In2AsPO6 (R3m)

This crystal was built from ScAsO3 (R3m; itself a constructed crystal) by replacing 50% of the As by P in an ordered pattern, then replacing Sc by In.

HSE06: hybrid DFT (VASP), gave the structure
r2SCAN: meta-GGA DFT (VASP), relaxed for itself
MACE-MPA-0+D3(BJ): machine-learned potential, relaxed for itself

Computing times, on virtual CPUs of a shared AMD EPYC server
Method | k-points | One run
HSE06 (VASP) | 3×3×3 | 4.6 min on 8 CPUs
r2SCAN (VASP) | 5×5×5 | 2.4 min on 1 CPU
r2SCAN+rVV10 (VASP) | 5×5×5 | 4 min on 1 CPU
LMBJ (VASP) | 5×5×5 | 4.6 min on 1 CPU
DD-RSH-CAM (VASP) | 3×3×3 | 3.8 min on 6 CPUs
HSE06+BSE (VASP) | 5×5×5 | 9.7 min on 16 CPUs
MACE-MPA-0+D3(BJ) | n/a | under 1 s on 1 CPU
One run is the wall time to compute the 10-atom cell from scratch, at fixed geometry with those k-points, plus any analysis of its bands, orbitals and charges, which differs between methods. One run of DD-RSH-CAM (VASP) leaves out the run for its permittivity. Semilocal runs correct the energies, forces and stresses of HSE06 (VASP) for a coarse k-mesh, and a single run's time leaves them out. The time of a method with +BSE in its name includes its semilocal bands and screening, but not the run whose gap it borrows.

The formation energy's elemental references include orthorhombic P. The HSE06 k-mesh is coarse, which can put its gap about 0.05 eV off.

Band gap (eV): HSE06 gives 3.39, r2SCAN gives 2.63
Formation energy (eV/atom): HSE06 gives −1.554, r2SCAN gives −1.660, MACE-MPA-0+D3(BJ) gives −1.638
Volume per atom (Å³): HSE06 gives 15.53, r2SCAN gives 15.55, MACE-MPA-0+D3(BJ) gives 15.73
Bulk modulus (GPa): MACE-MPA-0+D3(BJ) gives 79
Harmonic-mean electron mass (m_e): r2SCAN gives 0.523

In HSE06 the gap is indirect; the valence edge is mainly O p and P p; the conduction edge is mainly In s. The hybrid DD-RSH-CAM in the program VASP disagrees on the band gap, giving 4.67 eV. Excitons were added by the Bethe-Salpeter equation (HSE06+BSE, in VASP), on r2SCAN bands moved rigidly to the gap of HSE06. The equation's k-mesh and limited bands can put its refractive index 5% off, or 10% near the absorption edge. HSE06's gap is often 1 to 3 eV too narrow in a wide-gap crystal, and about 1 eV in a thin film, which puts the excitons too low by as much, and an index up to 15% too high. In HSE06+BSE, the mean refractive index at 589 nm is 2.03.

At 0 K, MACE-MPA-0+D3(BJ) finds it unstable, with imaginary vibration at the zone centre (down to 47i cm⁻¹).

The crystal is trigonal (R3m). Its primitive cell in POSCAR format:
In2AsPO6
1.0
-5.7408 0 0
2.8704 -4.9717 0
2.8704 -1.6572 5.443
O In P As
6 2 1 1
Direct
0.255 0.745 0.3443
0.7574 0.2426 0.8378
0.255 0.1657 0.3443
0.7574 0.6771 0.8378
0.8343 0.745 0.3443
0.3229 0.2426 0.8378
0.9983 0.0017 0.9948
0.504 0.496 0.5119
0.1671 0.8329 0.5014
0.6773 0.3227 0.0319

As has 3 O at 1.79 Å.